Relaxed structures: C2/c SrGeO3(10-1) on Pmn21 Ag3PS4(010)

1 cell of SrGeO3(10-1) on 2 of Ag3PS4(010), with [010] along [100]; the film is strained by +4.5% and −3.6% in the plane and −0.3% along its normal. The learned potential PET-MAD placed the film on the substrate, for up to three pairs of terminations. DFT then relaxed up to 6 Å on each side of the interface, with the rest of the substrate held and the rest of the film rigid, and the same atoms of each slab alone.

The interface (48 Ag, 24 Ge, 72 O, 16 P, 64 S and 24 Sr atoms), relaxed in r2SCAN+rVV10:
248
Lattice="0 7.5571 0 -12.9774 0 0 0 0 60.48" pbc="T T F"
S -6.92 2.116 7.067
S -0.432 2.116 7.067
S -6.921 5.45 7.074
S -0.432 5.45 7.074
Ag -9.123 1.743 8.046
Ag -2.635 1.743 8.046
P -12.803 3.782 8.11
S -10.75 3.775 8.11
P -6.315 3.782 8.11
S -4.261 3.775 8.11
Ag -9.127 5.804 8.057
Ag -2.638 5.804 8.057
Ag -6.659 0.006 8.529
Ag -0.17 0.006 8.529
S -10.489 0 9.119
S -4 0 9.119
S -7.201 3.778 10.004
S -0.712 3.778 10.004
Ag -9.858 3.776 10.505
Ag -3.369 3.776 10.505
S -7.51 7.554 10.943
S -1.022 7.554 10.943
P -9.559 0 10.965
P -3.07 0 10.965
Ag -12.65 2.185 11.616
Ag -6.161 2.185 11.616
Ag -12.65 5.371 11.617
Ag -6.161 5.371 11.617
S -10.201 1.675 11.974
S -3.712 1.675 11.974
S -10.201 5.882 11.974
S -3.712 5.882 11.974
S -6.957 2.103 14.102
S -0.468 2.103 14.102
S -6.957 5.454 14.102
S -0.468 5.454 14.102
Ag -9.396 1.687 14.42
Ag -2.907 1.687 14.42
Ag -9.396 5.87 14.42
Ag -2.907 5.87 14.42
P -12.811 3.778 15.127
S -10.771 3.778 15.144
P -6.322 3.778 15.127
S -4.282 3.778 15.144
Ag -6.51 0 15.463
Ag -0.021 0 15.463
S -10.432 0 15.942
S -3.943 0 15.942
S -7.188 3.778 16.989
S -0.699 3.778 16.989
Ag -9.754 3.778 17.468
Ag -3.265 3.778 17.468
P -9.566 0 17.804
S -7.527 0 17.787
P -3.078 0 17.804
S -1.038 0 17.787
Ag -12.64 2.092 18.51
Ag -6.152 2.092 18.51
Ag -12.64 5.465 18.51
Ag -6.152 5.465 18.51
S -10.201 1.675 18.829
S -3.712 1.675 18.829
S -10.201 5.882 18.829
S -3.712 5.882 18.829
S -6.957 2.103 20.957
S -0.468 2.103 20.957
S -6.957 5.454 20.957
S -0.468 5.454 20.957
Ag -9.396 1.687 21.275
Ag -2.907 1.687 21.275
Ag -9.396 5.87 21.275
Ag -2.907 5.87 21.275
P -12.811 3.778 21.981
S -10.771 3.778 21.999
P -6.322 3.778 21.981
S -4.282 3.778 21.999
Ag -6.51 0 22.317
Ag -0.021 0 22.317
S -10.432 0 22.797
S -3.943 0 22.797
S -7.188 3.778 23.843
S -0.699 3.778 23.843
Ag -9.754 3.778 24.323
Ag -3.265 3.778 24.323
S -7.527 0 24.641
S -1.038 0 24.641
P -9.566 0 24.659
P -3.078 0 24.659
Ag -12.64 2.092 25.365
Ag -6.152 2.092 25.365
Ag -12.64 5.465 25.365
Ag -6.152 5.465 25.365
S -10.201 1.675 25.683
S -3.712 1.675 25.683
S -10.201 5.882 25.683
S -3.712 5.882 25.683
S -6.957 2.103 27.812
S -0.468 2.103 27.812
S -6.957 5.454 27.812
S -0.468 5.454 27.812
Ag -9.403 1.669 28.15
Ag -2.914 5.888 28.15
Ag -2.939 1.535 28.176
Ag -9.428 6.02 28.175
S -4.274 3.736 28.85
P -12.817 3.773 28.832
S -10.763 3.821 28.848
P -6.327 3.783 28.832
Ag -6.633 0.019 29.248
Ag -0.144 7.537 29.249
S -10.458 0.104 29.788
S -3.97 7.452 29.789
S -7.204 3.785 30.676
S -0.719 3.769 30.675
Ag -9.791 3.558 31.186
Ag -3.313 3.989 31.195
P -3.084 0.131 31.645
S -1.06 0.406 31.638
S -7.548 7.146 31.637
P -9.573 7.42 31.644
Ag -6.31 1.682 31.734
Ag -12.801 5.87 31.734
Ag -12.3 2.486 32.36
Ag -5.819 5.074 32.371
S -3.887 1.806 32.505
S -10.376 5.742 32.498
S -10.084 1.533 32.84
S -3.595 6.017 32.84
O -6.651 3.197 33.649
O -0.161 4.355 33.65
Sr -2.321 3.57 34.747
Sr -8.813 3.983 34.743
O -6.056 0.599 35.038
Ge -5.928 2.383 34.98
Ge -12.417 5.173 34.98
O -12.547 6.956 35.034
O -1.703 1.359 35.291
O -8.191 6.196 35.283
O -4.366 2.698 35.606
O -10.855 4.861 35.606
Ge -0.437 0.56 36.095
Ge -6.926 6.992 36.092
Sr -3.71 0.107 36.199
Sr -10.199 7.442 36.199
O -6.965 3.046 36.308
O -0.477 4.511 36.309
O -9.531 2.494 36.91
O -3.042 5.059 36.919
O -12.193 1.324 37.029
O -5.71 6.225 37.03
O -7.811 0.411 37.34
O -1.317 7.141 37.344
Ge -7.961 2.188 37.526
Ge -1.471 5.366 37.532
Sr -11.514 3.607 37.779
Sr -5.022 3.943 37.785
O -4.2 1.196 38.303
O -10.685 6.354 38.312
O -7.157 2.531 38.998
O -0.668 5.015 39.003
Sr -12.747 0.063 39.473
Sr -6.284 7.485 39.465
Ge -3.338 1.549 39.737
Ge -9.829 5.97 39.739
O -3.428 3.346 39.911
O -9.922 4.174 39.892
O -11.995 2.391 40.058
O -5.487 5.194 40.075
O -8.236 6.303 40.246
O -1.77 1.129 40.254
O -4.32 0.782 41.041
Ge -10.796 3.096 41.046
Sr -7.551 3.77 41.048
Sr -1.062 3.768 41.049
Ge -4.307 4.437 41.053
O -10.785 6.754 41.054
O -6.87 1.233 41.848
O -0.358 6.403 41.843
O -9.617 2.342 42.026
O -3.109 5.146 42.041
O -5.183 3.36 42.205
O -11.672 4.191 42.187
Ge -5.278 1.564 42.357
Ge -11.765 5.987 42.361
Sr -8.819 0.051 42.631
Sr -2.355 7.476 42.62
O -7.962 5.024 43.14
O -1.481 2.578 43.164
O -4.42 1.172 43.789
O -10.913 6.289 43.817
Sr -10.055 3.707 44.324
Sr -3.541 3.841 44.331
Ge -0.623 2.191 44.598
Ge -7.11 5.328 44.595
O -0.716 0.395 44.751
O -7.199 7.124 44.769
O -9.258 1.416 44.934
O -2.789 6.169 44.917
O -12.007 2.524 45.104
O -5.541 4.907 45.113
Ge -8.079 0.659 45.911
O -1.579 2.976 45.913
O -8.092 4.56 45.9
Ge -1.59 6.875 45.905
Sr -11.322 7.549 45.907
Sr -4.833 7.547 45.908
O -4.129 2.624 46.702
O -10.642 5.011 46.707
O -6.88 1.367 46.899
O -0.411 6.121 46.884
O -2.466 0.412 47.046
O -8.954 7.138 47.064
Ge -2.559 2.208 47.219
Ge -9.049 5.342 47.215
Sr -6.126 3.698 47.479
Sr -12.59 3.829 47.489
O -11.719 1.191 47.988
O -5.226 6.33 47.981
O -1.701 2.512 48.669
O -8.192 5.008 48.657
Sr -7.389 0.119 49.213
Sr -0.901 7.407 49.209
Ge -10.968 1.551 49.482
Ge -4.48 5.967 49.476
O -11.062 3.34 49.611
O -4.577 4.18 49.606
O -6.667 2.39 49.821
O -0.17 5.135 49.816
O -9.405 1.202 50.117
O -2.915 6.316 50.11
O -12.045 0.788 50.682
Sr -2.202 3.644 50.699
Sr -8.688 3.884 50.699
O -5.556 6.731 50.678
Ge -5.476 3.146 50.799
Ge -11.962 4.378 50.801
O -4.187 2.368 51.587
O -10.674 5.157 51.59
O -1.498 1.125 51.814
O -7.986 6.397 51.815
O -12.931 3.326 51.854
O -6.442 4.2 51.853
Sr -3.63 0.174 52.201
Ge -12.848 1.543 52.169
Ge -6.357 5.981 52.169
Sr -10.12 7.35 52.209
O -11.794 1.055 53.39
O -5.298 6.466 53.387

The strained slab of C2/c SrGeO3(10-1) alone (24 Ge, 72 O and 24 Sr atoms), relaxed in r2SCAN+rVV10:
120
Lattice="0 7.5571 0 -12.9774 0 0 0 0 33.6" pbc="T T F"
O -7.07 2.702 6.883
O -0.575 4.834 6.884
Ge -6.034 2.21 8.117
Sr -2.291 3.595 8.057
Sr -8.782 3.948 8.054
Ge -12.523 5.332 8.122
O -5.978 0.428 8.432
O -12.466 7.115 8.43
O -4.404 2.611 8.491
O -10.895 4.93 8.504
O -1.72 1.413 8.716
O -8.212 6.131 8.713
Ge -0.435 0.617 9.496
Ge -6.926 6.925 9.495
Sr -3.711 0.128 9.571
O -6.844 2.965 9.599
O -0.361 4.582 9.602
Sr -10.201 7.415 9.573
O -9.488 2.548 10.157
O -3.002 4.998 10.165
O -12.213 1.355 10.481
O -5.732 6.186 10.485
O -7.831 0.415 10.676
O -1.338 7.131 10.678
Ge -7.923 2.204 10.799
Ge -1.437 5.344 10.806
Sr -11.499 3.639 11.068
Sr -5.009 3.904 11.076
O -4.214 1.246 11.611
O -10.702 6.3 11.62
O -7.167 2.564 12.293
O -0.683 4.978 12.3
Sr -12.757 0.061 12.796
Sr -6.294 7.483 12.788
Ge -3.348 1.547 13.059
Ge -9.838 5.968 13.062
O -3.438 3.344 13.234
O -9.931 4.172 13.215
O -12.005 2.389 13.381
O -5.497 5.192 13.398
O -1.78 1.127 13.577
O -8.245 6.301 13.568
O -4.33 0.78 14.364
Ge -10.806 3.094 14.369
Sr -7.56 3.768 14.371
Sr -1.071 3.766 14.372
Ge -4.317 4.435 14.375
O -10.794 6.752 14.377
O -6.88 1.231 15.171
O -0.367 6.401 15.166
O -9.627 2.34 15.348
O -3.119 5.144 15.363
O -5.192 3.358 15.528
O -11.682 4.189 15.51
Ge -5.287 1.562 15.679
Ge -11.775 5.985 15.684
Sr -2.365 7.474 15.943
Sr -8.829 0.049 15.953
O -1.491 2.576 16.486
O -7.972 5.022 16.463
O -4.43 1.17 17.112
O -10.923 6.287 17.14
Sr -10.065 3.705 17.647
Sr -3.551 3.839 17.654
Ge -0.632 2.189 17.92
Ge -7.12 5.326 17.918
O -0.725 0.393 18.073
O -7.209 7.122 18.092
O -2.799 6.167 18.239
O -9.268 1.414 18.256
O -12.017 2.522 18.427
O -5.551 4.905 18.435
Ge -8.088 0.657 19.234
O -1.588 2.974 19.235
O -8.101 4.558 19.222
Ge -1.6 6.873 19.228
Sr -11.332 7.547 19.229
Sr -4.843 7.545 19.23
O -4.139 2.622 20.025
O -10.652 5.01 20.029
O -6.89 1.365 20.222
O -0.42 6.119 20.207
O -2.476 0.41 20.368
O -8.964 7.136 20.387
Ge -2.569 2.206 20.542
Ge -9.059 5.34 20.538
Sr -6.136 3.696 20.802
Sr -12.6 3.827 20.812
O -11.728 1.189 21.311
O -5.236 6.328 21.303
O -1.711 2.51 21.991
O -8.202 5.006 21.98
Sr -7.399 0.117 22.536
Sr -0.911 7.405 22.531
Ge -10.978 1.55 22.805
Ge -4.489 5.965 22.798
O -11.072 3.338 22.934
O -4.587 4.178 22.929
O -6.677 2.388 23.143
O -0.18 5.133 23.139
O -9.415 1.2 23.44
O -2.924 6.314 23.433
O -12.055 0.786 24.005
Sr -2.212 3.642 24.021
Sr -8.698 3.882 24.021
O -5.566 6.729 24
Ge -5.485 3.144 24.121
Ge -11.972 4.376 24.123
O -4.196 2.366 24.91
O -10.684 5.155 24.913
O -1.508 1.123 25.136
O -7.995 6.395 25.138
O -12.941 3.324 25.177
O -6.451 4.198 25.176
Sr -3.64 0.172 25.523
Ge -12.858 1.541 25.492
Ge -6.367 5.979 25.492
Sr -10.13 7.348 25.532
O -11.803 1.053 26.713
O -5.308 6.464 26.71
